Relaxed structures from a DFT study of SiH3 adsorbed on a free monolayer of MoS2

They can include metastable forms and reference structures, such as a clean host or a free molecule. Learned potentials proposed many of the starting structures, and made any amorphous part.

A slab (H3Mo16S32Si, net moment 1 μB), relaxed in r2SCAN+rVV10 with the first atom held:
52
Lattice="12.6927 0 0 -6.3464 10.9922 0 0 0 20" pbc="T T F"
S 1.587 0.916 5
S 4.731 0.919 5.019
S 7.872 0.915 5
S -0.022 3.683 5.025
S 3.15 3.67 5.023
S 6.312 3.668 5.024
S 9.485 3.681 5.026
S -1.616 6.42 5.018
S 1.562 6.421 5.021
S 4.73 6.422 5.025
S 7.899 6.421 5.021
S -3.203 9.166 5.021
S -0.029 9.165 5.021
S 3.148 9.172 5.024
S 6.311 9.172 5.025
S 11.076 0.959 5.09
Mo 3.152 1.828 6.579
Mo 6.309 1.826 6.581
Mo 9.378 1.849 6.584
Mo 0.079 1.855 6.584
Mo -1.613 4.6 6.578
Mo 1.568 4.592 6.578
Mo 4.731 4.587 6.579
Mo 7.893 4.592 6.578
Mo -3.199 7.336 6.574
Mo -0.034 7.335 6.574
Mo 3.143 7.339 6.579
Mo 6.317 7.338 6.58
Mo -4.786 10.088 6.577
Mo -1.616 10.082 6.575
Mo 1.553 10.088 6.578
Mo 4.729 10.056 6.589
S 4.729 0.916 8.135
S 11.077 0.959 8.079
S -0.016 3.693 8.133
S 3.152 3.67 8.132
S 6.31 3.67 8.133
S 9.477 3.692 8.13
S -1.616 6.424 8.132
S 1.558 6.423 8.13
S 4.73 6.418 8.132
S 7.903 6.422 8.131
S -3.2 9.164 8.129
S -0.033 9.163 8.129
S 3.134 9.161 8.136
S 6.325 9.162 8.137
S 1.601 0.907 8.158
S 7.86 0.906 8.164
Si 11.088 0.918 10.265
H 4.618 10.485 10.629
H -0.317 1.512 10.672
H 9.926 1.725 10.684

A slab (H3Mo16S32Si, net moment 1 μB), relaxed in r2SCAN+rVV10 with the first atom held:
52
Lattice="12.6927 0 0 -6.3464 10.9922 0 0 0 20" pbc="T T F"
S 1.587 0.916 5
S 4.76 0.921 5
S 7.935 0.929 4.999
S 11.099 0.955 4.975
S 0.004 3.671 4.996
S 3.176 3.665 4.996
S 6.354 3.666 4.999
S 9.525 3.673 4.994
S -1.584 6.42 4.996
S 1.588 6.418 4.993
S 4.755 6.406 5
S 7.957 6.395 4.976
S -3.177 9.168 5
S -0.001 9.17 4.996
S 3.164 9.166 5
S 6.316 9.148 5.065
Mo 1.587 4.59 6.549
Mo 0.004 7.331 6.549
Mo -0.004 1.84 6.553
Mo 3.173 1.836 6.555
Mo 6.349 1.838 6.554
Mo 9.529 1.852 6.556
Mo -1.583 4.587 6.55
Mo 4.763 4.574 6.553
Mo 7.95 4.585 6.556
Mo 6.391 7.231 6.558
Mo -3.174 7.329 6.553
Mo 3.165 7.326 6.552
Mo -4.734 10.096 6.564
Mo -1.587 10.081 6.554
Mo 1.58 10.09 6.553
Mo 4.697 10.175 6.558
S 1.589 0.933 8.112
S 4.763 0.922 8.107
S 7.933 0.929 8.107
S 11.101 0.97 8.137
S 0.005 3.675 8.104
S 3.173 3.668 8.105
S 6.354 3.664 8.108
S 9.529 3.675 8.111
S -1.58 6.419 8.104
S 1.585 6.416 8.107
S 4.749 6.395 8.106
S 7.971 6.389 8.136
S 6.316 9.147 8.053
S -3.161 9.162 8.111
S 0 9.165 8.105
S 3.151 9.167 8.105
Si 6.352 9.165 10.24
H 6.331 7.747 10.649
H -5.091 9.857 10.606
H 5.139 9.898 10.652

A slab (H3Mo16S32Si, net moment 1 μB), relaxed in r2SCAN+rVV10 with the first atom held:
52
Lattice="12.6927 0 0 -6.3464 10.9922 0 0 0 20" pbc="T T F"
S 1.587 0.916 5
S 4.76 0.901 4.999
S 7.92 0.9 4.999
S 11.095 0.914 5
S -0.007 3.652 4.992
S 3.171 3.654 4.996
S 6.34 3.654 5
S 9.508 3.653 4.996
S -1.595 6.398 4.996
S 1.58 6.398 4.996
S 4.757 6.405 5
S 7.921 6.404 5
S -3.15 9.141 4.976
S -0.007 9.144 4.994
S 3.133 9.139 4.974
S 6.339 9.185 5.065
Mo -1.59 4.567 6.549
Mo 1.575 4.568 6.549
Mo -0.004 1.833 6.552
Mo 3.178 1.825 6.553
Mo 6.34 1.819 6.554
Mo 9.502 1.823 6.553
Mo 4.753 4.571 6.554
Mo 7.926 4.57 6.554
Mo -3.177 7.321 6.553
Mo -0.007 7.314 6.55
Mo 3.162 7.32 6.553
Mo 6.339 7.288 6.564
Mo -4.657 10.079 6.559
Mo -1.585 10.052 6.555
Mo 1.571 10.051 6.556
Mo 4.64 10.073 6.558
S 1.594 0.927 8.107
S 4.761 0.902 8.108
S 7.919 0.902 8.107
S 11.087 0.924 8.104
S -0.007 3.657 8.106
S 3.167 3.656 8.105
S 6.34 3.651 8.107
S 9.512 3.654 8.105
S -1.592 6.396 8.104
S 1.577 6.395 8.104
S 4.744 6.394 8.111
S 7.935 6.394 8.112
S -3.137 9.132 8.136
S -0.007 9.14 8.111
S 3.122 9.13 8.138
S 6.34 9.185 8.053
Si 6.342 9.144 10.24
H 6.315 7.714 10.605
H -5.107 9.824 10.651
H 5.127 9.871 10.652

A slab (H3Mo16S32Si, net moment 1 μB), relaxed in r2SCAN+rVV10 with the first atom held:
52
Lattice="12.6927 0 0 -6.3464 10.9922 0 0 0 20" pbc="T T F"
S 1.587 0.916 5
S 4.76 0.915 5.002
S 7.932 0.916 5
S 11.106 0.915 5
S 0.001 3.663 5
S 3.173 3.663 5.002
S 6.346 3.663 5.002
S 9.518 3.663 5
S -1.587 6.412 5
S 1.586 6.411 5.002
S 4.76 6.411 5.002
S 7.933 6.412 5.002
S -3.172 9.159 5
S -0.001 9.159 5
S 3.174 9.158 5
S 6.346 9.159 5
Mo 0 1.831 6.555
Mo 3.173 1.831 6.557
Mo 6.346 1.831 6.557
Mo 9.52 1.831 6.555
Mo -1.587 4.578 6.553
Mo 1.586 4.579 6.557
Mo 4.76 4.579 6.558
Mo 7.933 4.579 6.557
Mo -3.173 7.328 6.557
Mo 0 7.327 6.557
Mo 3.173 7.328 6.557
Mo 6.347 7.328 6.557
Mo -4.761 10.076 6.553
Mo -1.587 10.075 6.557
Mo 1.587 10.076 6.553
Mo 4.76 10.075 6.555
S 1.586 0.915 8.111
S 4.76 0.915 8.114
S 7.934 0.915 8.111
S 11.106 0.915 8.11
S -0.001 3.663 8.111
S 3.173 3.663 8.112
S 6.347 3.663 8.112
S 9.521 3.663 8.111
S -1.587 6.409 8.11
S 1.586 6.412 8.113
S 4.76 6.412 8.112
S 7.933 6.412 8.114
S -3.175 9.161 8.11
S 0.002 9.161 8.11
S 3.173 9.16 8.111
S 6.346 9.16 8.111
H -2.813 7.532 10.984
H -0.353 7.523 10.976
H -1.575 9.656 10.98
Si -1.579 8.236 11.41
